Relaxed surfaces of InSc3S8H4 (P3m1)

Miller indices refer to the conventional cell with roughly a = 7.6 Å, c = 6.1 Å. A slab's termination, or an adsorbate's site, needn't be the most stable one. Unless it was free, the lattice is the bulk crystal's, which may come from another functional.

A (0001) slab (8 H, 2 In, 16 S and 6 Sc atoms), relaxed in r2SCAN with the first 16 atoms held:
32
Lattice="7.6572 0 0 -3.8286 6.6313 0 0 0 25.0943" pbc="T T F"
S 0 2.24 10.202
S 3.829 2.21 10.187
S -1.889 5.511 10.202
S 1.889 5.511 10.202
H 0 2.197 11.549
H 3.829 2.21 11.533
H -1.926 5.533 11.549
H 1.926 5.533 11.549
S 1.941 1.12 13.545
S 5.716 1.12 13.545
S 3.829 4.39 13.545
S 0 4.421 13.589
In 0 0 14.813
Sc 3.829 0.008 14.807
Sc 1.921 3.312 14.807
Sc 5.736 3.312 14.807
S 1.967 1.136 7.44
S 5.69 1.136 7.44
S 3.829 4.36 7.44
S 0 4.421 7.503
In 0 0 8.526
Sc -1.911 3.317 8.683
Sc 1.911 3.317 8.683
Sc 0 6.628 8.683
S 3.829 2.21 16.325
S 0 2.256 16.357
S -1.875 5.503 16.357
S 1.875 5.503 16.357
H 3.829 2.21 17.666
H 0 2.32 17.698
H -1.819 5.471 17.698
H 1.819 5.471 17.698

A (11-20) slab (12 H, 3 In, 24 S and 9 Sc atoms), relaxed in r2SCAN with the first 24 atoms held:
48
Lattice="6.0952 0 0 0 13.2626 0 0 0 26.4373" pbc="T T F"
S 1.49 1.12 11.279
H 2.837 1.099 11.316
Sc -0.001 3.32 11.311
S 4.833 5.511 11.331
H 2.837 7.73 11.293
S 1.49 7.751 11.33
Sc -0.001 9.951 11.298
S 4.833 12.142 11.278
In 0.005 0 13.219
S 4.833 2.241 13.219
S 1.475 4.421 13.219
H 2.821 4.421 13.219
Sc -0.001 6.624 13.219
S 4.877 8.842 13.219
S 1.49 11.022 13.219
H 2.837 11.066 13.219
H 2.837 1.099 15.121
Sc -0.001 3.32 15.126
S 4.833 5.511 15.106
H 2.837 7.73 15.144
S 1.49 7.751 15.107
Sc -0.001 9.951 15.14
S 1.49 1.12 15.159
S 4.833 12.142 15.159
H 1.876 7.186 6.837
S 0.568 7.422 7.042
S 5.279 11.989 7.453
Sc 0.15 9.918 7.865
S 1.591 4.427 9.326
Sc 5.992 0.073 9.425
S 4.93 2.176 9.478
In 0.192 6.522 9.485
S 4.795 8.759 9.474
S 1.684 10.972 9.511
H 2.85 10.299 9.684
H 2.598 4.975 10.044
H 2.598 4.975 16.394
H 2.85 10.299 16.753
S 1.684 10.972 16.926
Sc 5.992 0.073 17.013
S 4.93 2.176 16.959
In 0.192 6.522 16.952
S 4.795 8.759 16.963
S 1.591 4.427 17.111
Sc 0.15 9.918 18.572
S 5.279 11.989 18.984
S 0.568 7.422 19.396
H 1.876 7.186 19.6

A (01-12) slab (16 H, 4 In, 32 S and 12 Sc atoms), relaxed in r2SCAN with the first 29 atoms held:
64
Lattice="7.6572 0 0 0 14.5962 0 0 0 27.3817" pbc="T T F"
H 0 1.734 11.624
H 3.829 1.715 11.615
S 0 6.6 11.585
S 3.829 6.59 11.638
S 1.889 12.756 11.784
S 5.769 12.756 11.784
Sc 1.908 8.107 12.281
Sc 5.75 8.107 12.281
S 1.941 3.545 12.988
S 5.716 3.545 12.988
H 1.926 13.299 13.017
H 5.731 13.299 13.017
S 0 9.723 13.161
S 3.829 9.703 13.188
In 0 5.093 13.672
Sc 3.829 5.083 13.67
S 0 0.565 14.407
S 3.829 0.574 14.354
H 0 10.286 14.385
H 3.829 10.304 14.393
S 1.94 6.731 14.554
S 5.717 6.731 14.554
Sc 1.921 2.081 15.05
Sc 5.736 2.081 15.05
H 1.903 7.273 15.786
H 5.754 7.273 15.786
S 1.888 12.116 15.757
S 5.769 12.116 15.757
S 3.829 3.698 15.93
S 1.93 1.069 7.471
S 5.727 1.069 7.471
Sc 3.829 2.443 8.348
In 0 2.568 8.386
S 1.928 4.292 8.424
S 5.729 4.292 8.424
S 0 12.591 8.845
S 3.829 12.618 8.779
Sc 1.907 14.065 9.44
Sc 5.751 14.065 9.44
H 1.895 4.921 9.615
H 5.762 4.921 9.615
S 1.874 9.547 10.238
S 5.783 9.547 10.238
S 3.829 1.062 10.444
S 0 1.079 10.458
In 3.829 11.07 10.803
Sc 0 11.096 10.882
S 0 3.663 16.014
In 3.829 13.54 16.381
Sc 0 13.638 16.424
H 3.829 4.287 17.135
H 0 4.291 17.199
S 1.905 0.684 17.351
S 5.753 0.684 17.351
S 0 9.292 17.505
S 3.829 9.29 17.629
Sc 1.907 10.719 17.831
Sc 5.75 10.719 17.831
H 1.789 1.296 18.54
H 5.868 1.296 18.54
S 0 12.341 18.818
S 3.829 12.251 18.945
H 3.829 13.467 19.518
H 0 13.331 19.724

A (01-11) slab (12 H, 3 In, 24 S and 9 Sc atoms), relaxed in r2SCAN with the first 16 atoms held:
48
Lattice="7.6572 0 0 -3.8286 9.007 0 0 0 27.6661" pbc="T T F"
S 3.829 4.163 11.938
S 0 4.17 11.991
Sc -1.921 5.811 12.137
Sc 1.921 5.811 12.137
S 0 7.608 12.509
S 3.829 7.62 12.478
H 3.829 8.531 13.469
H 0 8.552 13.471
S 1.888 1.688 14.212
S 5.769 1.688 14.212
Sc 0 3.361 14.388
In 3.829 3.371 14.387
S -1.889 5.2 14.722
S 1.889 5.2 14.722
H -1.926 6.096 15.729
H 1.926 6.096 15.729
S 3.829 3.319 7.282
S 0 0.273 7.554
S 3.829 0.234 7.745
H 3.829 4.612 7.653
Sc 1.852 1.856 8.129
Sc 5.806 1.856 8.129
S 0 3.692 8.056
H 0 4.034 9.363
S -2.073 6.52 9.703
S 2.073 6.52 9.703
In 0 7.814 9.727
Sc 3.829 8.366 9.937
S 1.849 1.183 10.525
S 5.808 1.183 10.525
H 1.177 2.172 11.165
H 6.48 2.172 11.165
S 0 8.338 16.276
S 3.829 8.312 16.314
Sc 1.912 0.929 16.665
Sc 5.746 0.929 16.665
S 3.829 2.746 17.002
S 0 2.757 16.957
H 0 3.724 17.896
H 3.829 3.68 17.972
In 3.829 6.857 18.32
Sc 0 7.603 18.634
S -1.752 5.859 18.823
S 1.752 5.859 18.823
S 1.991 0.38 19.244
S 5.666 0.38 19.244
H 2.593 1.518 19.628
H 5.064 1.518 19.628
